Relaxed point defects in AlF3 (R-3c)

Each is one defect in a periodic cell, named by the atoms that it adds and removes. Nearby atoms may have rearranged, and its site needn't be the most stable one. Unless it was free, the lattice is the bulk crystal's, which may come from another functional.

One interstitial Cl atom (Al16ClF48, charge -1), loosely relaxed in r2SCAN:
65
Lattice="-4.8841 -8.4596 0 -9.7683 0 0 -4.8841 -2.8199 -8.3219" pbc="T T T"
Al -9.79 -11.239 -8.32
Al -12.257 -7.058 -8.315
F -11.841 -5.597 -7.372
F -14.232 -9.865 -7.274
F -9.351 -9.815 -7.316
F -16.106 -8.15 -7.296
F -8.767 -7.383 -7.3
F -6.881 -5.651 -7.347
F -13.557 -3.766 -7.339
F -8.68 -3.849 -7.34
F -11.136 -3.152 -7.25
F -11.217 -8.059 -7.238
F -13.671 -7.344 -7.212
F -6.234 -3.193 -7.18
Al -7.309 -4.269 -6.252
Al -12.191 -4.215 -6.272
Al -14.67 -8.473 -6.237
Al -9.792 -8.437 -6.242
F -8.464 -5.397 -5.471
F -8.346 -8.821 -5.253
F -13.279 -5.244 -5.325
F -10.822 -4.728 -5.306
F -5.864 -4.682 -5.27
F -10.799 -9.555 -5.245
F -15.672 -9.54 -5.184
F -13.235 -8.826 -5.194
F -15.101 -7.08 -5.213
F -10.221 -7.093 -5.172
F -12.569 -2.834 -5.156
F -7.742 -2.842 -5.21
Al -14.588 -5.687 -4.173
Al -9.7 -5.634 -4.155
Al -7.326 -1.417 -4.165
Al -7.367 -9.825 -4.145
F -13.28 -6.665 -3.419
F -9.835 -4 -3.345
F -6.983 -8.399 -3.168
F -8.878 -6.925 -3.155
F -11.733 -8.494 -3.106
Cl -7.451 -4.77 -3.11
F -4.469 -4.233 -3.145
F -6.27 -2.383 -3.112
F -8.751 -1.738 -3.091
F -3.932 -1.736 -3.145
F -11.064 -5.983 -3.027
F -5.683 -6.485 -2.853
F -11.322 -2.273 -2.949
Al -12.159 -7.046 -2.122
Al -7.338 -6.946 -2.115
Al -9.837 -2.778 -2.078
Al -4.896 -2.829 -2.078
F -13.341 -8.025 -1.166
F -8.397 -8.13 -1.109
F -12.657 -5.638 -1.084
F -10.801 -3.914 -1.053
F -3.46 -3.171 -1.063
F -10.842 -7.417 -0.976
F -5.89 -3.887 -0.99
F -8.43 -3.201 -1.023
F -10.172 -1.413 -0.971
F -5.312 -1.435 -1.006
F -6.089 -7.467 -0.855
F -7.835 -5.785 -0.756
Al -9.739 -8.457 -0.017
Al -12.224 -4.249 -0.022

One interstitial Cl atom (Al16ClF48, charge +1), loosely relaxed in r2SCAN:
65
Lattice="-4.8841 -8.4596 0 -9.7683 0 0 -4.8841 -2.8199 -8.3219" pbc="T T T"
Al -9.759 -11.263 -8.3
Al -12.216 -7.074 -8.288
Al -9.804 -2.836 -8.294
F -6.888 -5.618 -7.352
F -14.235 -9.867 -7.298
F -9.284 -9.876 -7.307
F -16.067 -8.093 -7.288
F -11.173 -8.146 -7.322
F -8.75 -7.397 -7.28
F -11.765 -5.626 -7.323
F -13.646 -3.901 -7.288
F -8.79 -3.883 -7.257
F -11.228 -3.11 -7.261
F -13.631 -7.368 -7.226
F -6.309 -3.131 -7.244
Al -9.761 -8.504 -6.282
Al -12.198 -4.218 -6.273
Al -7.343 -4.248 -6.287
Al -14.66 -8.467 -6.242
F -8.457 -5.438 -5.394
F -10.784 -9.581 -5.27
F -13.163 -5.339 -5.263
F -15.682 -9.536 -5.223
F -13.239 -8.822 -5.203
F -8.358 -8.799 -5.196
F -10.318 -7.153 -5.24
F -5.899 -4.654 -5.245
F -10.784 -4.605 -5.222
F -7.749 -2.855 -5.182
F -12.638 -2.845 -5.177
F -15.077 -7.067 -5.144
Al -9.837 -5.795 -4.28
Al -7.333 -9.861 -4.179
Al -12.191 -9.839 -4.187
Al -14.536 -5.625 -4.234
F -9.353 -4.085 -3.284
F -11.78 -8.399 -3.181
F -4.477 -4.182 -3.192
F -6.878 -8.414 -3.147
F -8.839 -6.861 -3.133
F -13.614 -6.664 -3.127
F -11.165 -5.935 -3.105
Cl -7.559 -4.61 -3.126
F -11.176 -2.434 -3.123
F -6.226 -2.326 -3.127
F -8.713 -1.737 -3.066
F -3.828 -1.714 -3.079
F -6.197 -5.918 -2.977
Al -12.196 -7.052 -2.075
Al -4.865 -2.788 -2.068
Al -7.416 -7.185 -1.981
Al -9.813 -2.706 -2.017
F -13.231 -8.139 -1.072
F -10.764 -7.409 -1.058
F -10.787 -3.896 -1.104
F -5.926 -3.907 -1.074
F -3.462 -3.189 -1.05
F -8.36 -8.281 -1.025
F -5.916 -7.412 -1.032
F -12.624 -5.659 -1.034
F -8.408 -3.199 -1.003
F -10.252 -1.373 -0.993
F -5.344 -1.444 -0.98
F -7.798 -5.81 -0.867
Al -12.21 -4.241 -0.012

One interstitial Cl atom (Al16ClF48, charge +3), loosely relaxed in r2SCAN:
65
Lattice="-4.8841 -8.4596 0 -9.7683 0 0 -4.8841 -2.8199 -8.3219" pbc="T T T"
Al -9.757 -5.63 -8.244
F -14.099 -9.853 -7.36
F -16.115 -8.251 -7.37
F -13.709 -7.262 -7.378
F -8.969 -7.121 -7.363
F -11.462 -5.59 -7.351
F -9.409 -9.824 -7.334
F -8.899 -4.218 -7.329
F -13.58 -3.877 -7.307
F -6.344 -3.259 -7.322
F -11.309 -8.121 -7.241
F -6.84 -5.759 -7.192
F -11.159 -3.055 -7.22
Al -14.626 -8.436 -6.391
Al -9.835 -8.478 -6.251
Al -7.26 -4.3 -6.199
Al -12.207 -4.158 -6.212
F -8.238 -8.732 -5.409
F -15.482 -9.587 -5.311
F -13.187 -8.631 -5.348
F -15.181 -7.104 -5.344
F -7.755 -2.801 -5.285
F -10.782 -9.593 -5.202
F -10.203 -7.073 -5.212
F -13.227 -5.3 -5.244
F -8.332 -5.307 -5.181
F -10.79 -4.556 -5.207
F -12.648 -2.729 -5.181
F -5.844 -4.55 -5.141
Al -16.913 -9.723 -4.363
Al -12.342 -9.745 -4.344
Al -14.69 -5.83 -4.263
Al -9.792 -5.656 -4.141
F -4.222 -1.154 -3.278
F -6.898 -8.447 -3.214
F -13.673 -6.872 -3.238
F -6.356 -6.056 -3.2
F -11.27 -5.995 -3.175
F -9.38 -4.214 -3.16
Cl -4.591 -2.81 -3.17
F -8.737 -1.773 -3.233
F -11.787 -8.557 -3.139
F -8.81 -6.754 -3.12
F -6.216 -2.712 -3.143
F -11.301 -2.401 -3.149
F -4.506 -4.568 -2.963
Al -12.261 -7.065 -2.137
Al -7.354 -7.092 -2.116
Al -9.758 -2.797 -2.144
F -8.364 -8.207 -1.066
F -13.227 -8.098 -1.054
F -5.941 -7.427 -1.066
F -10.809 -7.327 -1.101
F -7.796 -5.686 -1.093
F -12.684 -5.589 -1.092
F -10.714 -3.898 -1.097
F -8.249 -3.144 -1.13
F -10.15 -1.423 -1.088
F -5.824 -3.95 -0.887
F -3.371 -3.044 -0.851
F -5.408 -1.421 -0.883
Al -9.83 -8.325 -0.066
Al -12.067 -4.267 -0.062
Al -7.405 -4.316 -0.087
Al -14.665 -8.47 -0.038

One interstitial Cl atom (Al16ClF48, charge +5), loosely relaxed in r2SCAN:
65
Lattice="-4.8841 -8.4596 0 -9.7683 0 0 -4.8841 -2.8199 -8.3219" pbc="T T T"
Al -9.776 -5.633 -8.198
F -14.067 -9.846 -7.398
F -16.126 -8.263 -7.389
F -13.711 -7.235 -7.402
F -9.413 -9.812 -7.347
F -8.963 -7.113 -7.347
F -11.455 -5.585 -7.32
F -8.896 -4.205 -7.318
F -13.562 -3.86 -7.316
F -6.332 -3.253 -7.306
F -11.312 -8.126 -7.229
F -6.847 -5.741 -7.218
F -11.155 -3.041 -7.175
Al -14.615 -8.428 -6.436
Al -9.836 -8.481 -6.249
Al -7.285 -4.284 -6.205
Al -12.202 -4.168 -6.216
F -15.427 -9.618 -5.355
F -8.253 -8.778 -5.375
F -13.184 -8.58 -5.373
F -15.217 -7.122 -5.364
F -13.253 -5.297 -5.269
F -7.752 -2.794 -5.271
F -10.779 -9.599 -5.179
F -10.206 -7.083 -5.198
F -8.34 -5.313 -5.191
F -10.81 -4.56 -5.178
F -5.871 -4.554 -5.13
F -12.675 -2.745 -5.135
Al -16.833 -9.726 -4.408
Al -12.379 -9.715 -4.382
Al -14.704 -5.848 -4.308
Al -9.785 -5.658 -4.158
F -13.655 -6.831 -3.261
F -6.919 -8.456 -3.234
F -6.31 -6.069 -3.165
F -11.25 -6.002 -3.169
F -9.373 -4.222 -3.163
F -8.74 -1.78 -3.245
F -4.352 -1.139 -3.198
F -11.82 -8.563 -3.135
F -8.795 -6.746 -3.135
F -6.101 -2.759 -3.102
Cl -4.514 -2.78 -3.097
F -11.289 -2.384 -3.147
F -4.468 -4.5 -2.999
Al -12.26 -7.062 -2.141
Al -7.361 -7.106 -2.123
Al -9.745 -2.802 -2.143
F -8.226 -3.152 -1.154
F -8.393 -8.236 -1.111
F -13.264 -8.081 -1.073
F -5.967 -7.465 -1.058
F -10.841 -7.342 -1.084
F -7.791 -5.708 -1.096
F -12.701 -5.575 -1.122
F -10.722 -3.89 -1.113
F -10.125 -1.426 -1.078
F -5.809 -3.963 -0.869
F -3.385 -3.021 -0.854
F -5.43 -1.431 -0.852
Al -12.068 -4.27 -0.066
Al -7.397 -4.332 -0.094
Al -9.842 -8.333 -0.048
Al -0.017 -0.013 -0.008

One interstitial Cl atom (Al16ClF48, atomic moments summing to 0.9 μB), loosely relaxed in r2SCAN:
65
Lattice="-4.8841 -8.4596 0 -9.7683 0 0 -4.8841 -2.8199 -8.3219" pbc="T T T"
Al -12.223 -7.067 -8.313
Al -7.337 -7.069 -8.321
Al -9.775 -2.829 -8.314
Al -4.883 -2.821 -8.308
F -14.227 -9.876 -7.295
F -9.316 -9.871 -7.295
F -16.094 -8.142 -7.291
F -11.187 -8.113 -7.291
F -13.645 -7.398 -7.261
F -8.759 -7.393 -7.277
F -11.804 -5.633 -7.314
F -6.908 -5.647 -7.316
F -13.64 -3.892 -7.292
F -8.753 -3.878 -7.29
F -6.295 -3.172 -7.254
F -11.211 -3.136 -7.276
Al -14.662 -8.481 -6.256
Al -9.77 -8.472 -6.262
Al -7.333 -4.252 -6.263
Al -12.212 -4.23 -6.268
F -8.444 -5.369 -5.354
F -10.797 -9.538 -5.269
F -5.867 -4.664 -5.276
F -10.801 -4.619 -5.263
F -7.735 -2.792 -5.259
F -15.676 -9.55 -5.221
F -13.247 -8.81 -5.199
F -8.352 -8.81 -5.208
F -15.071 -7.079 -5.224
F -10.238 -7.103 -5.201
F -13.197 -5.314 -5.232
F -12.636 -2.839 -5.194
Al -7.338 -9.87 -4.176
Al -12.202 -9.84 -4.187
Al -14.589 -5.681 -4.203
Al -9.811 -5.692 -4.207
F -11.808 -8.421 -3.161
F -13.56 -6.703 -3.171
F -9.67 -4.177 -3.196
F -4.522 -4.227 -3.15
F -6.926 -8.476 -3.131
F -8.775 -6.745 -3.133
F -6.101 -6.24 -3.059
F -11.196 -6.007 -3.119
Cl -7.408 -4.37 -3.13
F -11.23 -2.412 -3.089
F -6.154 -2.204 -3.126
F -8.727 -1.8 -3.106
F -3.828 -1.75 -3.094
Al -12.202 -7.06 -2.078
Al -7.348 -7.112 -2.051
Al -9.832 -2.786 -2.052
Al -4.859 -2.798 -2.066
F -8.363 -8.188 -1.063
F -13.237 -8.13 -1.061
F -3.447 -3.188 -1.051
F -10.782 -7.409 -1.041
F -5.93 -7.431 -0.984
F -12.643 -5.659 -1.038
F -10.806 -3.9 -1.035
F -5.873 -3.863 -0.994
F -8.43 -3.18 -0.974
F -10.214 -1.397 -1.023
F -5.304 -1.434 -0.981
F -7.755 -5.765 -0.902

One interstitial Cl atom (Al16ClF48, charge +2, atomic moments summing to 0.9 μB), loosely relaxed in r2SCAN:
65
Lattice="-4.8841 -8.4596 0 -9.7683 0 0 -4.8841 -2.8199 -8.3219" pbc="T T T"
Al -9.746 -11.261 -8.285
Al -12.213 -7.067 -8.262
Al -9.823 -2.842 -8.299
F -14.234 -9.875 -7.303
F -9.264 -9.89 -7.285
F -11.181 -8.166 -7.317
F -16.078 -8.111 -7.289
F -8.757 -7.4 -7.272
F -11.744 -5.622 -7.324
F -6.886 -5.627 -7.338
F -13.661 -3.928 -7.29
F -8.805 -3.898 -7.261
F -11.251 -3.097 -7.282
F -6.321 -3.113 -7.251
F -13.641 -7.371 -7.241
Al -14.672 -8.474 -6.251
Al -9.758 -8.521 -6.278
Al -12.203 -4.204 -6.29
Al -7.339 -4.242 -6.315
F -13.122 -5.352 -5.271
F -8.427 -5.406 -5.328
F -10.785 -9.599 -5.246
F -15.684 -9.536 -5.213
F -13.243 -8.812 -5.212
F -8.363 -8.79 -5.175
F -10.312 -7.166 -5.232
F -15.083 -7.06 -5.154
F -10.773 -4.56 -5.232
F -5.899 -4.64 -5.23
F -7.762 -2.874 -5.165
F -12.653 -2.844 -5.188
Al -9.884 -5.778 -4.329
Al -14.498 -5.631 -4.271
Al -7.339 -9.874 -4.182
Al -12.217 -9.826 -4.201
F -9.285 -4.132 -3.258
F -11.779 -8.437 -3.161
F -4.481 -4.207 -3.187
F -6.902 -8.419 -3.127
F -13.636 -6.678 -3.126
F -8.71 -6.63 -3.126
F -11.161 -5.956 -3.125
Cl -7.503 -4.534 -3.129
F -11.175 -2.462 -3.129
F -6.301 -2.456 -3.128
F -8.732 -1.755 -3.075
F -3.858 -1.731 -3.091
F -6.261 -5.881 -2.998
Al -12.205 -7.062 -2.072
Al -4.842 -2.806 -2.053
Al -9.836 -2.681 -1.984
Al -7.381 -7.22 -1.927
F -13.226 -8.149 -1.062
F -10.756 -7.407 -1.077
F -10.777 -3.898 -1.095
F -5.935 -3.931 -1.093
F -8.375 -8.283 -1.027
F -5.884 -7.378 -1.019
F -12.625 -5.659 -1.044
F -8.394 -3.196 -1.023
F -3.451 -3.186 -1.041
F -5.361 -1.451 -1.007
F -10.281 -1.346 -0.989
F -7.788 -5.772 -0.926
Al -12.211 -4.253 -0.004

One interstitial Cl atom (Al16ClF48, charge +4, atomic moments summing to 0.9 μB), loosely relaxed in r2SCAN:
65
Lattice="-4.8841 -8.4596 0 -9.7683 0 0 -4.8841 -2.8199 -8.3219" pbc="T T T"
Al -9.777 -5.63 -8.191
F -14.084 -9.85 -7.391
F -16.13 -8.252 -7.39
F -13.71 -7.243 -7.405
F -9.416 -9.824 -7.328
F -8.973 -7.115 -7.347
F -11.45 -5.583 -7.321
F -8.901 -4.215 -7.309
F -13.573 -3.867 -7.304
F -6.346 -3.26 -7.315
F -11.317 -8.125 -7.237
F -6.85 -5.75 -7.211
F -11.161 -3.042 -7.194
Al -14.623 -8.426 -6.441
Al -9.847 -8.483 -6.246
Al -7.273 -4.294 -6.198
Al -12.202 -4.163 -6.213
F -15.441 -9.6 -5.353
F -8.259 -8.769 -5.365
F -13.195 -8.591 -5.379
F -15.206 -7.119 -5.37
F -7.742 -2.797 -5.262
F -10.789 -9.602 -5.18
F -10.206 -7.078 -5.205
F -13.242 -5.294 -5.247
F -8.328 -5.309 -5.177
F -10.8 -4.553 -5.186
F -5.851 -4.549 -5.134
F -12.67 -2.736 -5.145
Al -16.841 -9.724 -4.395
Al -12.383 -9.708 -4.376
Al -14.704 -5.855 -4.3
Al -9.786 -5.655 -4.145
F -6.916 -8.461 -3.223
F -13.668 -6.839 -3.249
F -6.33 -6.065 -3.187
F -11.262 -6 -3.172
F -9.375 -4.22 -3.155
F -11.287 -2.393 -3.157
F -8.733 -1.774 -3.241
F -4.339 -1.153 -3.217
F -11.81 -8.559 -3.144
F -8.802 -6.758 -3.132
F -6.052 -2.757 -3.092
Cl -4.474 -2.799 -3.133
F -4.493 -4.518 -2.987
Al -12.262 -7.062 -2.141
Al -7.36 -7.102 -2.122
Al -9.742 -2.799 -2.142
F -8.385 -8.229 -1.091
F -13.253 -8.082 -1.066
F -5.961 -7.446 -1.061
F -10.831 -7.342 -1.094
F -7.796 -5.699 -1.104
F -12.701 -5.573 -1.114
F -10.728 -3.883 -1.109
F -8.224 -3.149 -1.147
F -10.131 -1.424 -1.085
F -5.806 -3.955 -0.872
F -3.399 -3.02 -0.86
F -5.421 -1.436 -0.865
Al -9.843 -8.336 -0.058
Al -12.075 -4.26 -0.075
Al -7.397 -4.333 -0.102
Al -0.019 -0.014 -0.022
